Relaxed crystal structures

La16Al13 (P-62m), relaxed in PBEsol:
{"group": "P-62m", "cell": {"a": 9.025, "c": 11.035}, "sites": [["La", "3f", 0.261, 0, 0], ["La", "3g", 0.7748, 0, 0.5], ["La", "4h", "1/3", "2/3", 0.3349], ["La", "6i", 0.6132, 0, 0.1637], ["Al", "2c", "1/3", "2/3", 0], ["Al", "2e", 0, 0, 0.2339], ["Al", "3g", 0.4246, 0, 0.5], ["Al", "6i", 0.2865, 0, 0.2891]]}

Al (P6/mmm), relaxed in r2SCAN:
{"group": "P6/mmm", "cell": {"a": 5.335, "c": 4.519}, "sites": [["Al", "2c", "1/3", "2/3", 0], ["Al", "3g", 0.5, 0, 0.5]]}
